Relaxed surfaces of La2MgGeO6 (R-3)

Miller indices refer to the conventional cell with roughly a = 5.5 Å, c = 13.3 Å. A slab's termination, or an adsorbate's site, needn't be the most stable one. Unless it was free, the lattice is the bulk crystal's, which may come from another functional.

A (01-15) slab (5 Ge, 10 La, 5 Mg and 30 O atoms), relaxed in r2SCAN with the first 17 atoms held:
50
Lattice="5.5205 0 0 2.7602 9.1238 0 0 0 27.1468" pbc="T T F"
Mg 5.52 6.495 11.751
O 4.239 8.02 12.208
O 3.08 3.217 12.271
La 5.52 3.174 12.34
O 7.122 7.536 12.478
Ge 2.76 8.969 12.915
O 1.159 1.279 13.353
La 2.76 5.641 13.49
O 4.042 0.795 13.622
O 5.201 5.598 13.559
Mg 2.76 2.32 14.08
O 1.479 3.845 14.537
O 3.08 8.165 14.6
La 5.52 8.123 14.669
O 4.361 3.361 14.807
Ge 5.52 4.794 15.244
O 6.68 6.227 15.681
O 5.133 6.846 7.506
Ge 5.535 8.22 8.457
O 4.192 0.087 8.583
La 5.574 4.948 8.953
O 2.386 5.062 8.977
O 1.408 0.012 9.109
Mg 5.478 1.428 9.408
O 4.249 3.035 9.831
O 5.87 7.238 9.971
La 2.761 7.316 10.092
O 1.468 2.658 10.158
Ge 2.756 4.01 10.486
O 3.995 5.403 11.005
O 5.174 0.652 11.235
La 2.724 0.831 11.191
O 6.85 4.994 11.358
La 5.528 1.456 15.804
O 2.409 1.538 15.976
O 4.049 5.74 16.001
Mg 2.696 7.258 16.387
O 6.877 8.795 16.765
O 5.953 3.946 16.915
La 2.855 3.933 17.099
O 4.185 8.448 17.087
Ge 2.661 0.65 17.667
O 3.994 1.902 18.058
La 5.43 6.417 18.103
O 2.332 6.647 18.323
O 1.224 1.633 18.414
Mg 5.42 3.068 18.623
O 4.412 4.642 18.994
La 8.071 8.785 19.012
O 5.735 8.687 19.188

A (02-21) slab (5 Ge, 10 La, 5 Mg and 30 O atoms), relaxed in r2SCAN with the first 17 atoms held:
50
Lattice="5.5205 0 0 -2.7602 9.0307 0 0 0 27.1042" pbc="T T F"
Mg 2.76 4.093 11.636
O 1.159 2.871 11.981
O 0.32 7.356 12.149
La 2.76 7.383 12.225
O 4.042 2.773 12.526
Ge 0 1.625 12.812
O 1.479 0.476 13.099
La 0 4.898 13.399
O 2.44 4.924 13.475
O 4.361 0.379 13.644
Mg 0 8.187 13.989
O -1.601 6.965 14.334
O 0.32 2.419 14.502
La 2.76 2.445 14.578
O 1.281 6.867 14.879
Ge 2.76 5.718 15.165
O -1.281 4.57 15.451
O 2.264 3.771 7.457
Ge 2.811 2.394 8.335
O 4.314 1.526 8.353
La 2.797 5.702 8.815
O -0.377 5.519 8.857
O 1.499 1.399 8.987
Mg 5.467 0.106 9.281
O 1.342 7.681 9.624
La 0.042 3.338 9.872
O 3.143 3.326 9.873
O -1.424 7.772 10.085
Ge 0.013 6.571 10.37
O 1.442 5.345 10.768
La 2.752 0.699 11.065
O 5.185 0.811 11.134
O -1.229 5.412 11.327
La 2.767 8.971 15.733
O -0.345 8.927 15.909
O 1.565 4.52 16.006
Mg -0.047 3.264 16.3
O 3.968 1.895 16.642
O 3.189 6.568 16.822
O 1.266 1.949 17.094
La 0.122 6.474 17.059
Ge 2.657 0.755 17.594
O 1.381 8.675 17.933
La 2.69 4.066 18.092
O -0.423 3.911 18.235
O -1.38 8.708 18.446
Mg 2.711 7.407 18.553
La -0.198 1.722 18.948
O 1.647 5.878 18.932
O 2.983 1.855 19.123
